Relaxed structures: Pmmn Ag3Sn(001) on Fm-3m NbN(100)

2 cells of Ag3Sn(001) on 6 of NbN(100), with [010] along [011]; the film is strained by +3.4% and −1.9% in the plane and −1.0% along its normal. The learned potential PET-MAD placed the film on the substrate, for up to three pairs of terminations. DFT then relaxed up to 6 Å on each side of the interface, with the rest of the substrate held and the rest of the film rigid, and the same atoms of each slab alone.

The interface (36 Ag, 36 N, 36 Nb and 12 Sn atoms), relaxed in r2SCAN+rVV10:
120
Lattice="6.2286 0 0 0 9.3429 0 0 0 40.32" pbc="T T F"
N 0.008 0.002 6.586
N 3.122 0.002 6.586
N 0.008 3.116 6.586
N 3.122 3.116 6.586
N 0.008 6.23 6.586
N 3.122 6.23 6.586
Nb 1.563 1.558 6.861
Nb 4.677 1.558 6.861
Nb 1.563 4.672 6.861
Nb 4.677 4.672 6.861
Nb 1.563 7.786 6.861
Nb 4.677 7.786 6.861
Nb 0.001 0.001 8.784
Nb 3.115 0.001 8.784
Nb 0.001 3.116 8.784
Nb 3.115 3.116 8.784
Nb 0.001 6.23 8.784
Nb 3.115 6.23 8.784
N 1.558 1.559 8.972
N 4.673 1.559 8.972
N 1.558 4.673 8.972
N 4.673 4.673 8.972
N 1.558 7.788 8.972
N 4.673 7.788 8.972
N 0 0 11.137
N 3.114 0 11.137
Nb 1.557 1.557 11.137
Nb 4.671 1.557 11.137
N 0 3.114 11.137
N 3.114 3.114 11.137
Nb 1.557 4.671 11.137
Nb 4.671 4.671 11.137
N 0 6.229 11.137
N 3.114 6.229 11.137
Nb 1.557 7.786 11.137
Nb 4.671 7.786 11.137
Nb 3.028 0.152 13.272
N 4.743 1.572 13.321
Nb 3.047 3.013 13.288
Nb 0.159 3.133 13.254
N 4.707 4.541 13.323
Nb 3.189 6.147 13.276
Nb 6.118 6.301 13.327
N 4.485 7.839 13.307
Nb 6.153 9.175 13.254
N 1.429 1.488 13.445
N 1.571 4.736 13.406
N 1.588 7.753 13.392
N 3.122 0.003 15.539
Nb 4.79 1.544 15.541
N 3.132 2.985 15.532
Nb 4.561 4.71 15.528
N 0.042 6.135 15.539
N 3.058 6.309 15.515
Nb 4.701 7.681 15.501
N 6.186 9.272 15.502
N 6.216 3.196 15.554
Nb 1.446 1.519 15.72
Nb 1.678 4.641 15.703
Nb 1.519 7.803 15.702
N 4.689 1.57 17.608
N 4.688 4.621 17.62
N 4.637 7.756 17.603
Nb 0.162 3.039 17.725
Nb 3.002 3.122 17.683
Nb 3 6.144 17.697
Nb 0.067 6.334 17.68
Nb 0.075 9.244 17.697
Nb 3.036 9.32 17.696
N 1.59 1.49 17.99
N 1.471 4.673 17.973
N 1.635 7.76 17.97
Sn 4.574 0.47 20.306
Sn 4.556 5.257 20.254
Ag 1.436 0.621 20.401
Ag 1.44 5.12 20.356
Ag 6.187 7.526 20.82
Ag 3.099 2.88 20.891
Ag 6.027 2.881 20.873
Ag 2.941 7.527 20.869
Ag 3.017 0.543 22.749
Ag 6.081 5.186 22.739
Ag 6.087 0.548 22.757
Ag 3.009 5.192 22.758
Sn 1.439 2.871 23.387
Sn 1.428 7.53 23.421
Ag 4.561 7.538 23.396
Ag 4.555 2.865 23.527
Ag 1.437 0.526 25.268
Sn 4.552 0.526 25.262
Ag 1.437 5.197 25.268
Sn 4.552 5.197 25.262
Ag 2.994 2.86 26.086
Ag 6.106 2.863 26.088
Ag 2.994 7.532 26.086
Ag 6.106 7.535 26.088
Ag 2.993 0.527 27.783
Ag 6.109 0.524 27.782
Ag 2.993 5.199 27.783
Ag 6.109 5.195 27.782
Sn 1.436 2.86 28.607
Ag 4.55 2.861 28.6
Sn 1.436 7.532 28.607
Ag 4.55 7.533 28.6
Ag 1.436 0.525 30.398
Sn 4.548 0.526 30.372
Ag 1.436 5.197 30.398
Sn 4.548 5.197 30.372
Ag 2.95 2.863 31.17
Ag 6.146 2.862 31.168
Ag 2.95 7.535 31.17
Ag 6.146 7.534 31.168
Ag 2.95 0.53 32.934
Ag 6.152 0.531 32.93
Ag 2.95 5.202 32.934
Ag 6.152 5.202 32.93
Ag 4.551 2.865 33.52
Ag 4.551 7.536 33.52
Sn 1.433 2.87 33.785
Sn 1.433 7.542 33.785

The slab of Fm-3m NbN(100) alone (36 N and 36 Nb atoms), relaxed in r2SCAN+rVV10:
72
Lattice="6.2286 0 0 0 9.3429 0 0 0 25.6" pbc="T T F"
N 0.008 0.002 7.143
N 3.122 0.002 7.143
N 0.008 3.116 7.143
N 3.122 3.116 7.143
N 0.008 6.23 7.143
N 3.122 6.23 7.143
Nb 1.563 1.558 7.418
Nb 4.677 1.558 7.418
Nb 1.563 4.672 7.418
Nb 4.677 4.672 7.418
Nb 1.563 7.786 7.418
Nb 4.677 7.786 7.418
Nb 0.001 0.001 9.34
Nb 3.115 0.001 9.34
Nb 0.001 3.116 9.34
Nb 3.115 3.116 9.34
Nb 0.001 6.23 9.34
Nb 3.115 6.23 9.34
N 1.558 1.559 9.528
N 4.673 1.559 9.528
N 1.558 4.673 9.528
N 4.673 4.673 9.528
N 1.558 7.788 9.528
N 4.673 7.788 9.528
N 0 0 11.694
N 3.114 0 11.694
Nb 1.557 1.557 11.694
Nb 4.671 1.557 11.694
N 0 3.114 11.694
N 3.114 3.114 11.694
Nb 1.557 4.671 11.694
Nb 4.671 4.671 11.694
N 0 6.229 11.694
N 3.114 6.229 11.694
Nb 1.557 7.786 11.694
Nb 4.671 7.786 11.694
Nb 3.039 0.106 13.831
Nb 3.025 2.929 13.807
Nb 6.149 3.263 13.805
Nb 6.145 6.148 13.833
Nb 3.25 6.273 13.785
Nb 0.114 9.256 13.783
N 4.729 1.535 13.947
N 1.607 4.688 13.932
N 1.397 1.587 13.981
N 4.534 4.608 13.976
N 1.593 7.697 13.976
N 4.687 7.871 13.984
N 3.073 2.981 16.047
N 6.19 3.242 16.049
N 3.174 6.282 16.045
N 3.079 0.039 16.115
N 6.19 6.178 16.11
N 0.056 9.276 16.059
Nb 4.758 1.542 16.196
Nb 1.388 1.593 16.223
Nb 4.5 4.622 16.219
Nb 1.638 4.686 16.182
Nb 1.598 7.704 16.257
Nb 4.705 7.852 16.266
Nb 0.046 3.062 18.156
Nb 3.17 3.122 18.156
Nb 3.011 6.25 18.184
Nb 6.154 6.269 18.191
Nb 3.052 9.289 18.197
Nb 6.102 9.295 18.197
N 4.661 4.677 18.449
N 1.544 1.521 18.455
N 4.626 1.544 18.527
N 1.509 4.662 18.488
N 1.472 7.794 18.572
N 4.584 7.752 18.596

The strained slab of Pmmn Ag3Sn(001) alone (36 Ag and 12 Sn atoms), relaxed in r2SCAN+rVV10:
48
Lattice="6.2286 0 0 0 9.3429 0 0 0 26.88" pbc="T T F"
Sn 4.819 0.289 6.613
Sn 4.819 4.961 6.615
Ag 1.706 0.289 6.889
Ag 1.706 4.96 6.887
Ag 0.093 2.625 7.465
Ag 3.318 2.625 7.466
Ag 0.095 7.296 7.465
Ag 3.317 7.296 7.466
Ag 0.095 0.289 9.213
Ag 3.317 0.288 9.213
Ag 0.097 4.959 9.213
Ag 3.315 4.96 9.214
Sn 1.706 2.623 9.938
Sn 1.706 7.295 9.939
Ag 4.82 2.623 10.003
Ag 4.822 7.294 10.002
Ag 1.707 0.285 11.773
Sn 4.822 0.285 11.768
Ag 1.707 4.957 11.773
Sn 4.822 4.957 11.768
Ag 0.148 2.623 12.593
Ag 3.265 2.62 12.592
Ag 0.148 7.294 12.593
Ag 3.265 7.291 12.592
Ag 0.151 0.283 14.287
Ag 3.264 0.287 14.288
Ag 0.151 4.955 14.287
Ag 3.264 4.958 14.288
Sn 1.706 2.62 15.112
Ag 4.821 2.621 15.105
Sn 1.706 7.291 15.112
Ag 4.821 7.292 15.105
Ag 1.707 0.284 16.904
Sn 4.818 0.285 16.878
Ag 1.707 4.956 16.904
Sn 4.818 4.957 16.878
Ag 0.188 2.622 17.673
Ag 3.22 2.623 17.675
Ag 0.188 7.293 17.673
Ag 3.22 7.294 17.675
Ag 0.194 0.29 19.435
Ag 3.22 0.29 19.44
Ag 0.194 4.962 19.435
Ag 3.22 4.961 19.44
Ag 4.822 2.624 20.025
Ag 4.822 7.295 20.025
Sn 1.703 2.63 20.291
Sn 1.703 7.301 20.291
